Relaxed structures: Ag2CuF4

Biaxial strain was applied to Ag2CuF4 in the (001) plane. Positive strain is tensile. Indices refer to the conventional cell of the ordered crystal (Cmce). The atoms and the rest of the lattice relaxed, so that the only stress is the imposed one.

Ag2CuF4 (Cmce), spin-polarized, relaxed in r2SCAN (VASP) (doubtful):
{"group": "Cmce", "cell": {"a": 9.225, "b": 7.717, "c": 6.064}, "sites": [["Ag", "8e", 0.25, 0.2456, 0.75], ["Cu", "4a", 0, 0, 0], ["F", "8d", 0.2053, 0, 0], ["F", "8f", 0, 0.1966, 0.1844]]}

Ag2CuF4 (Cmce), spin-polarized, relaxed in PBEsol (VASP):
{"group": "Cmce", "cell": {"a": 9.004, "b": 7.874, "c": 5.961}, "sites": [["Ag", "8e", 0.25, 0.243, 0.25], ["Cu", "4a", 0, 0, 0], ["F", "8d", 0.2102, 0, 0], ["F", "8f", 0, 0.1956, 0.8174]]}

Ag2CuF4 (Cmce), -0.5% biaxial strain in the (001) plane, spin-polarized, relaxed in r2SCAN (VASP):
{"group": "Cmce", "cell": {"a": 9.181, "b": 7.673, "c": 6.122}, "sites": [["Ag", "8e", 0.25, 0.2452, 0.75], ["Cu", "4a", 0, 0, 0], ["F", "8d", 0.2062, 0, 0], ["F", "8f", 0, 0.1978, 0.1824]]}

Ag2CuF4 (Cmce), -0.5% biaxial strain in the (001) plane, spin-polarized, relaxed in PBEsol (VASP):
{"group": "Cmce", "cell": {"a": 8.96, "b": 7.835, "c": 6.018}, "sites": [["Ag", "8e", 0.25, 0.2425, 0.25], ["Cu", "4a", 0, 0, 0], ["F", "8d", 0.2112, 0, 0], ["F", "8f", 0, 0.1979, 0.8219]]}

Ag2CuF4 (Cmce), +0.5% biaxial strain in the (001) plane, spin-polarized, relaxed in r2SCAN (VASP):
{"group": "Cmce", "cell": {"a": 9.274, "b": 7.75, "c": 6.016}, "sites": [["Ag", "8e", 0.25, 0.2461, 0.75], ["Cu", "4a", 0, 0, 0], ["F", "8d", 0.2043, 0, 0], ["F", "8f", 0, 0.1957, 0.1861]]}

Ag2CuF4 (Cmce), +0.5% biaxial strain in the (001) plane, spin-polarized, relaxed in PBEsol (VASP):
{"group": "Cmce", "cell": {"a": 9.05, "b": 7.913, "c": 5.914}, "sites": [["Ag", "8e", 0.25, 0.2436, 0.75], ["Cu", "4a", 0, 0, 0], ["F", "8d", 0.2092, 0, 0], ["F", "8f", 0, 0.1951, 0.1832]]}

Ag2CuF4 (Cmce), +1% biaxial strain in the (001) plane, spin-polarized, relaxed in r2SCAN (VASP) (doubtful):
{"group": "Cmce", "cell": {"a": 9.32, "b": 7.789, "c": 5.968}, "sites": [["Ag", "8e", 0.25, 0.2466, 0.25], ["Cu", "4a", 0, 0, 0], ["F", "8d", 0.2035, 0, 0], ["F", "8f", 0, 0.1951, 0.8132]]}

Ag2CuF4 (Cmce), +1% biaxial strain in the (001) plane, spin-polarized, relaxed in PBEsol (VASP):
{"group": "Cmce", "cell": {"a": 9.095, "b": 7.953, "c": 5.87}, "sites": [["Ag", "8e", 0.25, 0.2443, 0.75], ["Cu", "4a", 0, 0, 0], ["F", "8d", 0.2083, 0, 0], ["F", "8f", 0, 0.1945, 0.1838]]}

Ag2CuF4 (Cmce), +1% biaxial strain in the (001) plane, other dimensions held, spin-polarized, relaxed in r2SCAN (VASP):
{"group": "Cmce", "cell": {"a": 9.32, "b": 7.789, "c": 6.067}, "sites": [["Ag", "8e", 0.25, 0.247, 0.25], ["Cu", "4a", 0, 0, 0], ["F", "8d", 0.2036, 0, 0], ["F", "8f", 0, 0.196, 0.8175]]}

Ag2CuF4 (Cmce), +1% biaxial strain in the (001) plane, other dimensions held, spin-polarized, relaxed in PBEsol (VASP):
{"group": "Cmce", "cell": {"a": 9.095, "b": 7.953, "c": 5.961}, "sites": [["Ag", "8e", 0.25, 0.2446, 0.75], ["Cu", "4a", 0, 0, 0], ["F", "8d", 0.2083, 0, 0], ["F", "8f", 0, 0.1949, 0.1808]]}
